Relaxed structures from a DFT study of an adlayer of (CH3)3CN on Si-terminated TaSi2(10-12)

They can include metastable forms and reference structures, such as a clean host or a free molecule. Learned potentials proposed many of the starting structures, and made any amorphous part.

A slab (C32H72N8Si80Ta36), relaxed in rev-vdW-DF2 with the first 60 atoms held:
228
Lattice="14.3049 0 0 -1.4219 14.2341 0 0 0 27.5" pbc="T T F"
Si 10.787 1.638 6
Si 6.519 2.264 6.038
Si -0.297 5.197 6
Si 9.74 5.822 6.038
Si 2.923 8.755 6
Si 12.961 9.381 6.038
Si 6.144 12.314 6
Si 1.877 12.939 6.038
Si 13.721 0.529 6.488
Si 2.636 4.087 6.488
Si 5.857 7.646 6.488
Si 9.078 11.204 6.488
Ta 8.317 0.564 6.88
Si 4.068 1.101 6.86
Ta 11.538 4.123 6.88
Si 7.289 4.66 6.86
Ta 0.454 7.681 6.88
Si 10.509 8.218 6.86
Ta 3.675 11.24 6.88
Si -0.575 11.777 6.86
Ta 0.257 3.004 7.31
Ta 3.478 6.563 7.31
Ta 6.698 10.121 7.31
Ta 9.919 13.68 7.31
Ta 1.67 0.107 7.74
Ta 4.891 3.665 7.74
Ta 8.112 7.224 7.74
Ta 11.332 10.782 7.74
Si 9.069 3.049 7.759
Si 12.289 6.607 7.759
Si 1.205 10.166 7.759
Si 4.426 13.724 7.759
Si 12.182 1.921 8.132
Si 1.098 5.48 8.132
Si 4.319 9.038 8.132
Si 7.539 12.597 8.132
Si 6.761 2.045 8.581
Si 2.493 2.671 8.62
Si 9.981 5.604 8.581
Si 5.714 6.229 8.62
Si 13.202 9.162 8.581
Si 8.935 9.788 8.62
Si 2.118 12.721 8.581
Si 12.156 13.346 8.62
Si 9.695 0.936 9.069
Si 12.915 4.494 9.069
Si 1.831 8.053 9.069
Si 5.052 11.611 9.069
Si 0.042 1.508 9.442
Si 3.263 5.067 9.442
Si 6.483 8.625 9.442
Si 9.704 12.184 9.442
Ta 4.291 0.971 9.461
Ta 7.512 4.53 9.461
Ta 10.733 8.088 9.461
Ta -0.351 11.647 9.461
Ta 10.536 3.411 9.891
Ta -0.548 6.97 9.891
Ta 2.672 10.528 9.891
Ta 5.893 14.087 9.891
Ta 11.949 0.547 10.317
Si 5.04 3.443 10.295
Ta 0.872 4.091 10.336
Si 8.261 6.996 10.291
Ta 4.085 7.665 10.317
Si 11.482 10.561 10.296
Ta 7.314 11.207 10.336
Si 0.397 14.114 10.291
Si 8.17 2.321 10.721
Si 11.394 5.883 10.688
Si 0.307 9.438 10.721
Si 3.531 13 10.688
Si 2.719 2.414 11.209
Si 12.785 3.148 11.226
Si 5.928 5.985 11.208
Si 1.706 6.706 11.225
Si 9.161 9.531 11.209
Si 4.922 10.266 11.226
Si 12.37 13.102 11.208
Si 8.148 13.823 11.225
Si 5.732 1.349 11.628
Si 12.173 8.466 11.628
Si 8.914 4.89 11.686
Si 1.051 12.007 11.686
Ta 0.263 1.387 12.016
Ta 3.491 4.926 12.009
Ta 6.705 8.504 12.016
Ta 9.932 12.043 12.009
Si 10.41 1.969 12.172
Si 13.639 5.513 12.152
Si 2.546 9.086 12.172
Si 5.776 12.63 12.152
Ta 3.371 0.189 12.337
Ta 9.812 7.306 12.337
Ta 6.565 3.767 12.362
Ta 13.007 10.884 12.362
Si 12.252 0.115 12.888
Si 4.389 7.232 12.888
Ta 8.01 0.93 13.037
Si 1.21 3.611 12.969
Ta 11.199 4.524 12.978
Ta 0.147 8.047 13.038
Si 7.652 10.728 12.969
Ta 3.336 11.642 12.979
Si 4.238 2.666 13.174
Si 7.439 6.289 13.16
Si 10.679 9.783 13.174
Si -0.424 13.406 13.16
Si 12.626 2.383 13.53
Si 1.5 5.849 13.481
Si 4.762 9.5 13.53
Si 7.941 12.966 13.481
Si 11.983 7.115 13.658
Si 4.12 14.232 13.658
Si 8.661 3.601 13.825
Si 0.797 10.718 13.826
N 4.162 1.221 14.261
N 7.218 4.932 14.3
N 10.603 8.338 14.261
N -0.644 12.049 14.301
N 12.135 3.615 14.63
N 1.118 7.065 14.638
N 4.272 10.732 14.63
N 7.559 14.182 14.637
H 4.526 5.083 14.95
H 10.968 12.198 14.951
H 13.777 0.015 15.297
H 1.734 1.806 15.279
H 5.187 3.477 15.324
H 8.936 6.507 15.281
H 5.916 7.134 15.298
H 8.176 8.922 15.279
H 11.63 10.592 15.325
H 1.072 13.625 15.281
H 11.587 0.123 15.403
H 3.723 7.238 15.403
H 10.772 1.71 15.48
H -0.435 5.408 15.52
H 2.91 8.826 15.48
H 6.005 12.526 15.52
C 5.162 4.522 15.649
C 11.604 11.637 15.65
C 3.739 1.115 15.707
C 6.569 5.088 15.672
C 10.181 8.232 15.707
C 13.011 12.205 15.673
H 2.854 3.103 15.76
H 10.54 6.088 15.835
H 9.295 10.22 15.762
H 2.676 13.205 15.837
C 2.568 2.059 15.95
H 2.538 5.162 15.922
H 8.98 12.279 15.921
C 9.521 0.027 16.02
C 10.869 0.732 15.967
H 0.124 3.03 15.982
H 12.291 6.05 15.962
C 9.728 6.804 15.975
C 1.658 7.144 16.021
C 3.007 7.848 15.968
C 9.009 9.175 15.95
H 6.566 10.147 15.982
H 4.426 13.166 15.963
C 1.864 13.922 15.976
H 5.87 1.438 16.135
C 12.438 3.875 16.061
C 6.422 6.559 16.087
H 12.311 8.559 16.135
C 4.574 10.992 16.062
C 12.862 13.675 16.086
C 13.022 5.272 16.2
C 5.158 12.389 16.201
H 10.27 3.929 16.326
H 7.368 7.051 16.313
H 2.406 11.046 16.327
H -0.498 14.17 16.312
H 13.168 1.85 16.422
H 5.305 8.967 16.423
H 8.502 1.851 16.5
H 7.352 3.256 16.513
H 0.641 8.969 16.502
H -0.508 10.375 16.516
C 13.5 2.888 16.551
C 1.936 5.755 16.624
C 5.637 10.005 16.551
C 8.378 12.873 16.624
C 4.912 1.43 16.674
C 7.372 4.331 16.726
H 4.72 4.57 16.657
C 11.354 8.546 16.674
C -0.489 11.45 16.728
H 11.163 11.685 16.658
H 8.415 4.666 16.769
H 0.553 11.786 16.77
C 8.583 0.837 16.908
C 11.166 3.793 16.945
H 1.037 5.188 16.871
C 0.721 7.954 16.909
C 3.303 10.909 16.945
H 7.48 12.305 16.87
H 7.583 0.393 16.955
H 11.263 0.862 16.987
H 2.224 1.985 16.994
H 5.795 6.608 16.992
H 9.371 6.717 17.013
H -0.28 7.512 16.956
H 3.401 7.977 16.987
H 8.665 9.1 16.995
H 12.236 13.725 16.992
H 1.506 13.836 17.014
H 4.792 2.399 17.172
H 13.343 5.434 17.241
H 11.231 9.513 17.176
H 5.479 12.551 17.241
H 4.979 0.664 17.461
H 11.076 2.832 17.461
H 2.527 5.872 17.547
H 11.424 7.778 17.459
H 3.213 9.948 17.462
H 8.969 12.99 17.547
H 13.717 3.049 17.619
H 5.854 10.166 17.619
H 6.921 4.482 17.721
H 11.181 4.581 17.712
H -0.941 11.601 17.722
H 3.318 11.698 17.713
H 8.986 0.908 17.931
H 1.124 8.024 17.932

A slab (C32H72N8Si80Ta36), relaxed in rev-vdW-DF2 with the first 60 atoms held:
228
Lattice="14.3049 0 0 -1.4219 14.2341 0 0 0 27.5" pbc="T T F"
Si 10.787 1.638 6
Si 6.519 2.264 6.038
Si -0.297 5.197 6
Si 9.74 5.822 6.038
Si 2.923 8.755 6
Si 12.961 9.381 6.038
Si 6.144 12.314 6
Si 1.877 12.939 6.038
Si 13.721 0.529 6.488
Si 2.636 4.087 6.488
Si 5.857 7.646 6.488
Si 9.078 11.204 6.488
Ta 8.317 0.564 6.88
Si 4.068 1.101 6.86
Ta 11.538 4.123 6.88
Si 7.289 4.66 6.86
Ta 0.454 7.681 6.88
Si 10.509 8.218 6.86
Ta 3.675 11.24 6.88
Si -0.575 11.777 6.86
Ta 0.257 3.004 7.31
Ta 3.478 6.563 7.31
Ta 6.698 10.121 7.31
Ta 9.919 13.68 7.31
Ta 1.67 0.107 7.74
Ta 4.891 3.665 7.74
Ta 8.112 7.224 7.74
Ta 11.332 10.782 7.74
Si 9.069 3.049 7.759
Si 12.289 6.607 7.759
Si 1.205 10.166 7.759
Si 4.426 13.724 7.759
Si 12.182 1.921 8.132
Si 1.098 5.48 8.132
Si 4.319 9.038 8.132
Si 7.539 12.597 8.132
Si 6.761 2.045 8.581
Si 2.493 2.671 8.62
Si 9.981 5.604 8.581
Si 5.714 6.229 8.62
Si 13.202 9.162 8.581
Si 8.935 9.788 8.62
Si 2.118 12.721 8.581
Si 12.156 13.346 8.62
Si 9.695 0.936 9.069
Si 12.915 4.494 9.069
Si 1.831 8.053 9.069
Si 5.052 11.611 9.069
Si 0.042 1.508 9.442
Si 3.263 5.067 9.442
Si 6.483 8.625 9.442
Si 9.704 12.184 9.442
Ta 4.291 0.971 9.461
Ta 7.512 4.53 9.461
Ta 10.733 8.088 9.461
Ta -0.351 11.647 9.461
Ta 10.536 3.411 9.891
Ta -0.548 6.97 9.891
Ta 2.672 10.528 9.891
Ta 5.893 14.087 9.891
Ta 11.951 0.541 10.337
Si 5.039 3.44 10.293
Ta 0.87 4.099 10.323
Si 8.261 6.999 10.291
Ta 4.088 7.658 10.337
Si 11.48 10.557 10.293
Ta 7.312 11.217 10.323
Si 0.398 14.116 10.291
Si 8.175 2.329 10.703
Si 11.395 5.874 10.703
Si 0.311 9.445 10.703
Si 3.532 12.991 10.703
Si 2.712 2.415 11.218
Si 12.784 3.146 11.224
Si 5.931 5.982 11.194
Si 1.709 6.71 11.226
Si 9.154 9.532 11.218
Si 4.921 10.263 11.224
Si 12.372 13.099 11.194
Si 8.15 13.828 11.226
Si 5.717 1.337 11.645
Si 12.159 8.454 11.645
Si 8.928 4.902 11.666
Si 1.064 12.018 11.666
Ta 0.269 1.385 12.005
Ta 3.49 4.929 12.022
Ta 6.711 8.502 12.005
Ta 9.931 12.046 12.022
Si 10.404 1.979 12.157
Si 13.656 5.513 12.17
Si 2.54 9.096 12.157
Si 5.792 12.63 12.17
Ta 3.372 0.19 12.341
Ta 6.569 3.762 12.346
Ta 9.813 7.308 12.341
Ta 13.011 10.879 12.345
Si 1.184 3.663 12.913
Si 7.625 10.78 12.913
Si 12.285 0.075 12.955
Ta 7.992 0.961 12.996
Ta 11.221 4.509 13.023
Si 4.422 7.192 12.955
Ta 0.128 8.077 12.996
Ta 3.358 11.626 13.023
Si 4.235 2.661 13.176
Si 7.412 6.288 13.155
Si 10.677 9.779 13.176
Si -0.451 13.405 13.154
Si 12.598 2.32 13.495
Si 1.548 5.932 13.517
Si 4.734 9.437 13.495
Si 7.99 13.05 13.517
Si 11.975 7.102 13.716
Si 4.112 14.219 13.716
Si 8.677 3.623 13.768
Si 0.814 10.74 13.768
N 4.16 1.232 14.287
N 7.227 4.904 14.273
N 10.602 8.349 14.287
N -0.636 12.02 14.273
N 8.957 0.054 14.626
N 12.203 3.553 14.632
N 1.093 7.171 14.626
N 4.34 10.67 14.632
H 4.554 4.778 15.032
H 10.996 11.899 15.034
H 1.761 2.028 15.243
H 8.702 6.679 15.171
H 8.205 9.152 15.245
H 0.845 13.787 15.169
H 5.405 3.241 15.3
H 11.846 10.361 15.301
H 10.952 1.595 15.414
H 0.476 4.056 15.435
H 5.567 6.852 15.383
H 3.092 8.708 15.413
H 6.918 11.176 15.433
H 12.012 13.97 15.384
H 13.75 5.511 15.47
H 5.885 12.629 15.469
C 3.661 1.107 15.71
C 5.278 4.261 15.677
C 6.613 4.978 15.665
H 10.26 6.066 15.681
C 10.103 8.227 15.709
C 11.72 11.381 15.678
C 13.057 12.095 15.664
H 2.404 13.181 15.682
H 9.46 2.459 15.791
H 6.086 9.012 15.846
H 1.602 9.575 15.792
H 13.946 1.895 15.851
H 2.971 3.179 15.862
C 9.513 6.842 15.884
H 9.418 10.3 15.861
C 1.654 13.954 15.884
C 9.338 0.313 16.037
C 2.582 2.156 15.966
C 12.736 3.677 16.014
C -0.337 4.562 15.975
H 3.354 6.357 15.992
C 1.476 7.428 16.037
C 9.027 9.278 15.967
C 4.875 10.793 16.014
C 6.106 11.68 15.974
H 9.796 13.479 15.995
C 10.098 1.62 16.098
C 6.287 6.412 16.09
C 2.239 8.735 16.097
C 12.733 13.531 16.09
H 7.147 7.078 16.161
H -0.711 14.196 16.157
H 7.433 1.221 16.442
H -0.427 8.338 16.445
H 7.585 3.214 16.474
H 1.98 5.326 16.453
H -0.279 10.329 16.472
H 8.422 12.445 16.454
H 5.506 0.377 16.571
C 13.233 2.331 16.565
H 8.556 4.691 16.649
C 2.411 6.329 16.556
H 11.948 7.491 16.567
C 5.374 9.447 16.562
H 0.695 11.805 16.647
C 8.852 13.449 16.557
H 4.877 4.223 16.702
C 7.536 4.291 16.677
H 11.319 11.343 16.704
C -0.326 11.407 16.676
C 4.785 1.182 16.755
H 12.443 1.602 16.758
H 5.327 2.126 16.784
H 10.71 3.937 16.826
H 11.7 5.411 16.816
C 11.229 8.298 16.752
H 4.586 8.718 16.755
H 11.775 9.241 16.78
H 2.849 11.051 16.827
H 3.84 12.525 16.823
C 8.108 0.51 16.933
H 9.139 6.718 16.911
C 0.247 7.626 16.934
H 1.279 13.829 16.91
H 2.174 2.046 16.984
C 11.723 4.326 16.968
H 0.005 4.755 17.002
H 8.621 9.17 16.986
C 3.863 11.439 16.97
H 6.448 11.873 17.001
H 10.441 1.803 17.125
H 5.802 6.387 17.079
H -0.311 6.711 17.139
H 2.583 8.917 17.125
H 12.251 13.507 17.081
H 6.129 13.829 17.139
H 13.776 2.502 17.509
H 5.919 9.617 17.505
H 2.645 6.495 17.62
H 9.083 13.616 17.622
H 7.138 4.421 17.697
H -0.722 11.536 17.696
H 4.349 1.015 17.753
H 10.795 8.133 17.752
H 8.422 0.942 17.897
H 0.563 8.056 17.898
H 12.026 4.145 18.012
H 4.166 11.254 18.013

A slab (C32H72N8Si80Ta36), relaxed in rev-vdW-DF2 with the first 60 atoms held:
228
Lattice="14.3049 0 0 -1.4219 14.2341 0 0 0 27.5" pbc="T T F"
Si 10.787 1.638 6
Si 6.519 2.264 6.038
Si -0.297 5.197 6
Si 9.74 5.822 6.038
Si 2.923 8.755 6
Si 12.961 9.381 6.038
Si 6.144 12.314 6
Si 1.877 12.939 6.038
Si 13.721 0.529 6.488
Si 2.636 4.087 6.488
Si 5.857 7.646 6.488
Si 9.078 11.204 6.488
Ta 8.317 0.564 6.88
Si 4.068 1.101 6.86
Ta 11.538 4.123 6.88
Si 7.289 4.66 6.86
Ta 0.454 7.681 6.88
Si 10.509 8.218 6.86
Ta 3.675 11.24 6.88
Si -0.575 11.777 6.86
Ta 0.257 3.004 7.31
Ta 3.478 6.563 7.31
Ta 6.698 10.121 7.31
Ta 9.919 13.68 7.31
Ta 1.67 0.107 7.74
Ta 4.891 3.665 7.74
Ta 8.112 7.224 7.74
Ta 11.332 10.782 7.74
Si 9.069 3.049 7.759
Si 12.289 6.607 7.759
Si 1.205 10.166 7.759
Si 4.426 13.724 7.759
Si 12.182 1.921 8.132
Si 1.098 5.48 8.132
Si 4.319 9.038 8.132
Si 7.539 12.597 8.132
Si 6.761 2.045 8.581
Si 2.493 2.671 8.62
Si 9.981 5.604 8.581
Si 5.714 6.229 8.62
Si 13.202 9.162 8.581
Si 8.935 9.788 8.62
Si 2.118 12.721 8.581
Si 12.156 13.346 8.62
Si 9.695 0.936 9.069
Si 12.915 4.494 9.069
Si 1.831 8.053 9.069
Si 5.052 11.611 9.069
Si 0.042 1.508 9.442
Si 3.263 5.067 9.442
Si 6.483 8.625 9.442
Si 9.704 12.184 9.442
Ta 4.291 0.971 9.461
Ta 7.512 4.53 9.461
Ta 10.733 8.088 9.461
Ta -0.351 11.647 9.461
Ta 10.536 3.411 9.891
Ta -0.548 6.97 9.891
Ta 2.672 10.528 9.891
Ta 5.893 14.087 9.891
Ta 11.951 0.541 10.336
Si 5.039 3.44 10.293
Ta 0.87 4.099 10.323
Si 8.261 6.999 10.291
Ta 4.088 7.658 10.336
Si 11.481 10.557 10.293
Ta 7.312 11.216 10.323
Si 0.398 14.116 10.291
Si 8.175 2.328 10.704
Si 11.395 5.874 10.703
Si 0.311 9.445 10.704
Si 3.532 12.991 10.703
Si 2.713 2.416 11.218
Si 12.784 3.147 11.224
Si 5.931 5.983 11.194
Si 1.709 6.711 11.226
Si 9.154 9.533 11.218
Si 4.921 10.264 11.224
Si 12.373 13.1 11.194
Si 8.15 13.828 11.226
Si 5.719 1.338 11.644
Si 12.16 8.455 11.645
Si 8.928 4.902 11.665
Si 1.065 12.019 11.665
Ta 0.269 1.385 12.006
Ta 3.491 4.929 12.022
Ta 6.71 8.502 12.006
Ta 9.932 12.046 12.022
Si 10.404 1.978 12.157
Si 13.655 5.513 12.169
Si 2.541 9.095 12.158
Si 5.792 12.63 12.17
Ta 3.372 0.191 12.341
Ta 6.57 3.763 12.344
Ta 9.814 7.309 12.341
Ta 13.012 10.88 12.344
Si 1.185 3.66 12.915
Si 7.626 10.778 12.915
Si 12.287 0.076 12.953
Ta 7.993 0.96 12.997
Ta 11.221 4.51 13.023
Si 4.422 7.193 12.953
Ta 0.13 8.077 12.997
Ta 3.357 11.627 13.022
Si 4.237 2.664 13.175
Si 7.414 6.289 13.153
Si 10.679 9.781 13.175
Si -0.45 13.406 13.153
Si 12.597 2.322 13.496
Si 1.547 5.929 13.515
Si 4.734 9.439 13.496
Si 7.99 13.047 13.515
Si 11.975 7.104 13.715
Si 4.112 14.221 13.715
Si 8.678 3.624 13.768
Si 0.815 10.741 13.768
N 4.163 1.236 14.287
N 7.232 4.906 14.272
N 10.604 8.354 14.286
N -0.632 12.023 14.272
N 8.957 0.048 14.626
N 12.199 3.555 14.632
N 1.093 7.165 14.626
N 4.336 10.672 14.632
H 4.563 4.759 15.041
H 11.004 11.88 15.04
H 8.695 6.703 15.168
H 0.835 13.813 15.166
H 1.774 2.054 15.252
H 5.431 3.231 15.305
H 8.216 9.176 15.254
H 11.87 10.351 15.304
H 10.99 1.543 15.406
H 0.46 4.105 15.434
H 5.549 6.84 15.385
H 3.127 8.659 15.406
H 6.903 11.222 15.432
H 11.992 13.958 15.388
H 13.707 5.541 15.476
H 5.844 12.658 15.475
C 3.666 1.115 15.71
C 5.295 4.249 15.682
C 6.622 4.979 15.664
H 10.244 6.073 15.685
C 10.108 8.236 15.71
C 11.735 11.369 15.682
C 13.064 12.097 15.664
H 2.385 13.188 15.683
H 13.967 1.921 15.839
H 9.514 2.446 15.764
H 6.104 9.037 15.837
H 1.652 9.562 15.764
H 2.995 3.194 15.867
C 9.504 6.857 15.884
H 9.44 10.315 15.864
C 1.643 13.97 15.883
C 9.347 0.306 16.035
C 2.599 2.175 15.972
C 12.73 3.685 16.014
C -0.361 4.594 15.977
H 3.342 6.317 15.992
C 1.484 7.422 16.035
C 9.042 9.297 15.971
C 4.868 10.801 16.014
C 6.082 11.71 15.976
H 9.785 13.437 15.994
C 10.133 1.597 16.085
C 6.282 6.412 16.087
H 7.134 7.09 16.144
C 2.271 8.714 16.084
C 12.726 13.53 16.087
H -0.726 14.207 16.141
H 7.454 1.242 16.434
H -0.409 8.36 16.435
H 7.616 3.226 16.47
H 1.954 5.314 16.472
H -0.25 10.341 16.467
H 8.397 12.432 16.472
H 5.512 0.366 16.555
C 13.254 2.347 16.56
H 8.57 4.714 16.644
C 2.401 6.311 16.56
H 11.954 7.485 16.554
C 5.392 9.463 16.558
H 0.707 11.827 16.642
C 8.843 13.43 16.561
H 4.898 4.207 16.709
C 7.555 4.303 16.674
H 11.337 11.328 16.709
C -0.309 11.418 16.673
C 4.795 1.173 16.751
H 12.477 1.606 16.76
H 5.344 2.114 16.788
H 10.698 3.914 16.825
H 11.671 5.399 16.831
C 11.238 8.292 16.751
H 4.616 8.722 16.759
H 11.787 9.233 16.787
H 2.838 11.03 16.828
H 3.81 12.515 16.833
C 8.123 0.531 16.933
H 9.125 6.739 16.91
C 0.26 7.648 16.933
H 1.264 13.85 16.909
H 2.195 2.067 16.992
C 11.707 4.312 16.971
H -0.023 4.789 17.005
H 8.639 9.191 16.992
C 3.846 11.429 16.973
H 6.421 11.906 17.004
H 10.475 1.784 17.112
H 5.808 6.386 17.082
H 2.613 8.9 17.112
H 12.256 13.505 17.084
H -0.307 6.742 17.155
H 6.134 13.859 17.154
H 13.803 2.526 17.498
H 5.943 9.641 17.496
H 2.644 6.486 17.622
H 9.084 13.604 17.623
H 4.363 0.998 17.75
H 7.159 4.426 17.696
H 10.806 8.117 17.749
H -0.704 11.541 17.695
H 8.445 0.973 17.889
H 0.583 8.09 17.89
H 12.01 4.125 18.014
H 4.151 11.241 18.015

A slab (C36H81N9Si80Ta36), relaxed in rev-vdW-DF2 with the first 60 atoms held:
242
Lattice="14.3049 0 0 -1.4219 14.2341 0 0 0 27.5" pbc="T T F"
Si 10.787 1.638 6
Si 6.519 2.264 6.038
Si -0.297 5.197 6
Si 9.74 5.822 6.038
Si 2.923 8.755 6
Si 12.961 9.381 6.038
Si 6.144 12.314 6
Si 1.877 12.939 6.038
Si 13.721 0.529 6.488
Si 2.636 4.087 6.488
Si 5.857 7.646 6.488
Si 9.078 11.204 6.488
Ta 8.317 0.564 6.88
Si 4.068 1.101 6.86
Ta 11.538 4.123 6.88
Si 7.289 4.66 6.86
Ta 0.454 7.681 6.88
Si 10.509 8.218 6.86
Ta 3.675 11.24 6.88
Si -0.575 11.777 6.86
Ta 0.257 3.004 7.31
Ta 3.478 6.563 7.31
Ta 6.698 10.121 7.31
Ta 9.919 13.68 7.31
Ta 1.67 0.107 7.74
Ta 4.891 3.665 7.74
Ta 8.112 7.224 7.74
Ta 11.332 10.782 7.74
Si 9.069 3.049 7.759
Si 12.289 6.607 7.759
Si 1.205 10.166 7.759
Si 4.426 13.724 7.759
Si 12.182 1.921 8.132
Si 1.098 5.48 8.132
Si 4.319 9.038 8.132
Si 7.539 12.597 8.132
Si 6.761 2.045 8.581
Si 2.493 2.671 8.62
Si 9.981 5.604 8.581
Si 5.714 6.229 8.62
Si 13.202 9.162 8.581
Si 8.935 9.788 8.62
Si 2.118 12.721 8.581
Si 12.156 13.346 8.62
Si 9.695 0.936 9.069
Si 12.915 4.494 9.069
Si 1.831 8.053 9.069
Si 5.052 11.611 9.069
Si 0.042 1.508 9.442
Si 3.263 5.067 9.442
Si 6.483 8.625 9.442
Si 9.704 12.184 9.442
Ta 4.291 0.971 9.461
Ta 7.512 4.53 9.461
Ta 10.733 8.088 9.461
Ta -0.351 11.647 9.461
Ta 10.536 3.411 9.891
Ta -0.548 6.97 9.891
Ta 2.672 10.528 9.891
Ta 5.893 14.087 9.891
Ta 11.917 0.547 10.346
Si 5.049 3.445 10.283
Ta 0.861 4.083 10.274
Si 8.274 7.029 10.336
Ta 4.094 7.654 10.309
Si 11.484 10.567 10.297
Ta 7.299 11.185 10.33
Si 0.397 14.13 10.27
Si 11.408 5.862 10.734
Si 0.339 9.402 10.696
Si 3.551 12.991 10.692
Si 8.118 2.301 10.767
Si 8.169 13.621 10.989
Si 4.931 10.204 11.121
Si 12.334 13.157 11.134
Si 2.71 2.477 11.235
Si 5.921 6.038 11.245
Si 1.691 6.632 11.178
Si 9.161 9.578 11.245
Si 12.761 3.115 11.294
Si 12.18 8.475 11.643
Si 1.1 11.975 11.61
Si 5.75 1.341 11.707
Si 8.885 4.903 11.678
Ta 0.317 1.434 11.956
Ta 3.512 4.939 11.996
Ta 6.715 8.549 12.068
Si 2.486 9.074 12.15
Ta 10.015 12.03 12.072
Si 10.274 2.07 12.167
Si 13.613 5.412 12.17
Si 5.715 12.724 12.247
Ta 3.359 0.231 12.277
Ta 6.531 3.809 12.344
Ta 12.978 10.942 12.343
Ta 9.829 7.302 12.449
Si 1.136 3.813 12.892
Si 4.343 7.629 12.912
Si 7.608 11.331 12.948
Si -0.408 13.418 12.924
Si 12.34 0.867 13.039
Ta 11.077 4.48 12.951
Ta 0.136 8.003 12.953
Ta 3.199 11.714 13.011
Si 4.24 2.68 13.156
Si 7.433 6.271 13.196
Si 10.681 9.692 13.22
Si 8.776 13.98 13.276
Ta 7.951 1.012 13.46
Si 4.961 9.975 13.509
Si 2.239 6.49 13.552
Si 12.24 6.977 13.571
Si 0.904 10.416 13.62
Si 8.658 3.635 13.793
N 11.373 11.248 13.796
Si 3.991 14.189 13.796
N 6.742 10.059 13.928
N 4.033 1.253 14.245
N 10.898 6.17 14.328
N 7.267 4.893 14.363
N 1.133 7.098 14.683
N 1.997 11.233 14.694
Si 12.214 2.785 14.757
H 4.517 5.075 14.762
H 12.682 13.479 14.91
H 1.379 0.616 15.103
H 9.049 9.882 15.076
H 9.526 12.346 15.128
H 5.61 2.918 15.162
H 5.29 6.607 15.187
H 9.43 8.089 15.248
C 11.566 11.668 15.244
H -0.573 12.041 15.196
N 8.083 0.954 15.289
H 1.92 2.869 15.32
H 13.346 5.564 15.272
H 1.146 13.514 15.278
H 0.438 4.497 15.39
H 8.457 6.618 15.377
C 5.159 5.567 15.505
H 6.945 7.856 15.472
C 6.911 10.003 15.45
C 12.794 12.532 15.465
C 3.372 1.269 15.613
H 3.803 9.56 15.639
H 6.245 12.077 15.556
H 10.679 13.604 15.556
C 2.243 0.254 15.677
H 3.577 3.429 15.676
C 6.478 4.839 15.659
H 2.244 8.765 15.715
H 12.54 9.806 15.68
C 10.426 12.546 15.709
C 10.54 6.363 15.794
C 9.275 7.176 15.829
H 5.334 8.53 15.767
C 2.828 2.663 15.906
C -0.079 5.332 15.885
H 12.005 7.953 15.942
C 8.356 10.211 15.861
C 6.17 3.399 15.972
H 9.634 4.403 16.024
H 2.578 5.212 16.023
C 0.858 6.525 16.03
C 6.404 8.668 15.962
H 7.07 2.801 16.111
H 10.811 9.808 16.107
C 11.723 10.414 16.096
C 2.192 10.895 16.139
H 5.033 10.897 16.07
C 6.096 11.125 16.088
H 8.535 11.262 16.061
H 7.826 13.096 16.097
H 10.45 0.177 16.192
C 2.865 9.526 16.202
H 3.793 12.366 16.167
N 12.53 2.444 16.285
H 5.01 0.071 16.36
H 0.136 10.197 16.397
H 11.339 4.483 16.48
C 10.393 5.034 16.498
H 4.649 5.57 16.475
H -0.425 8.23 16.517
H 12.834 12.804 16.533
C 2.156 6.006 16.649
C 11.596 7.148 16.559
H 1.924 0.108 16.72
C 8.463 0.771 16.682
C 4.393 0.911 16.683
H 9.906 2.398 16.731
H 2.891 6.816 16.749
C 8.15 13.967 16.67
H 8.581 9.663 16.786
C 3.042 11.948 16.848
H 10.222 12.4 16.779
H 5.055 1.74 16.897
H 5.574 3.384 16.892
H -0.43 4.981 16.864
H 12.409 6.5 16.88
H 9.005 7.438 16.861
C 0.866 10.836 16.904
H 2.582 2.752 16.973
C 7.126 5.391 16.951
H 7.157 6.48 16.991
C 0.311 7.582 16.998
H 0.443 11.839 17.023
H 0.614 1.607 17.112
H 8.124 4.994 17.133
H 6.553 8.607 17.051
H 11.975 10.674 17.136
H 6.399 11.255 17.14
H 5.399 13.628 17.143
H 3.088 9.231 17.241
H 2.409 12.766 17.201
C 9.06 2.033 17.326
H 1.121 8.207 17.38
H 12.987 0.059 17.52
H 8.328 2.836 17.466
H 0.51 3.33 17.526
H 11.154 7.601 17.462
C 7.336 0.252 17.59
H 3.889 0.635 17.623
H 10.122 5.2 17.553
H 1.964 5.583 17.65
C 12.93 2.232 17.655
H 3.551 11.518 17.724
H 8.417 13.646 17.689
H 6.605 1.033 17.82
C 0.149 2.33 17.788
H 6.486 5.066 17.786
H -0.16 7.094 17.865
H 1.039 10.427 17.912
H 11.448 0.699 18.147
C 12.534 0.83 18.155
H 9.437 1.766 18.326
H 12.603 4.291 18.359
H 6.36 14.159 18.542
H 11.201 3.22 18.588
C 12.296 3.266 18.613
H 0.461 2.104 18.821
H 12.892 0.686 19.187
H 12.628 3.059 19.643
